Relaxed surfaces of Sc5Ge3 (P63/mcm)

Miller indices refer to the conventional cell with roughly a = 7.9 Å, c = 5.9 Å. A slab's termination, or an adsorbate's site, needn't be the most stable one. Unless it was free, the lattice is the bulk crystal's, which may come from another functional.

A (0001) slab (12 Ge and 20 Sc atoms), relaxed in RPBE:
32
Lattice="8.0358 0 0 -4.0179 6.9592 0 0 0 26.8424" pbc="T T F"
Sc 4.018 2.32 7.583
Ge 4.896 0.058 8.868
Ge 1.62 2.691 8.868
Ge 5.538 4.211 8.868
Sc -0.989 1.756 9.175
Sc 2.992 5.225 9.175
Sc -2.003 6.938 9.175
Sc 0 4.639 10.268
Sc 4.018 2.32 10.499
Ge -1.562 2.742 11.92
Ge 2.425 4.235 11.92
Ge -0.862 6.941 11.92
Sc 6.072 0.007 11.969
Sc 0.988 1.697 11.969
Sc 4.994 5.255 11.969
Sc 0 4.639 13.365
Sc 4.018 2.32 13.477
Ge 4.88 0.018 14.922
Sc -0.976 1.704 14.874
Ge 1.593 2.724 14.922
Ge 5.58 4.217 14.922
Sc 3.03 5.262 14.874
Sc -2.054 6.952 14.874
Sc 0 4.639 16.344
Sc 4.018 2.32 16.574
Sc 6.021 0.022 17.668
Sc 1.026 1.734 17.668
Sc 5.007 5.203 17.668
Ge -1.52 2.748 17.974
Ge 2.398 4.269 17.974
Ge -0.878 6.901 17.974
Sc 0 4.639 19.26

A (0001) slab with N added as an adsorbate (12 Ge, 1 N and 20 Sc atoms), relaxed in RPBE with the first 23 atoms held:
33
Lattice="8.0358 0 0 -4.0179 6.9592 0 0 0 26.8424" pbc="T T F"
Sc 4.018 2.32 6.333
Ge 4.896 0.058 7.618
Ge 1.62 2.691 7.618
Ge 5.538 4.211 7.618
Sc -0.989 1.756 7.925
Sc 2.992 5.225 7.925
Sc -2.003 6.938 7.925
Sc 0 4.639 9.018
Sc 4.018 2.32 9.249
Sc 6.072 0.007 10.719
Sc 0.988 1.697 10.719
Ge -1.562 2.742 10.67
Ge 2.425 4.235 10.67
Sc 4.994 5.255 10.719
Ge -0.862 6.941 10.67
Sc 0 4.639 12.115
Sc 4.018 2.32 12.227
Sc -0.976 1.704 13.624
Sc 3.03 5.262 13.624
Sc -2.054 6.952 13.624
Ge 4.88 0.018 13.672
Ge 1.593 2.724 13.672
Ge 5.58 4.217 13.672
Sc 0 4.64 15.116
Sc 4.017 2.321 15.396
Sc 6.177 0.02 16.645
Sc 0.943 1.601 16.645
Sc 4.929 5.343 16.647
Ge -1.578 2.865 16.709
Ge 2.326 4.164 16.707
Ge -0.753 6.894 16.705
N 8.034 0.002 17.305
Sc -0.001 4.642 18.046
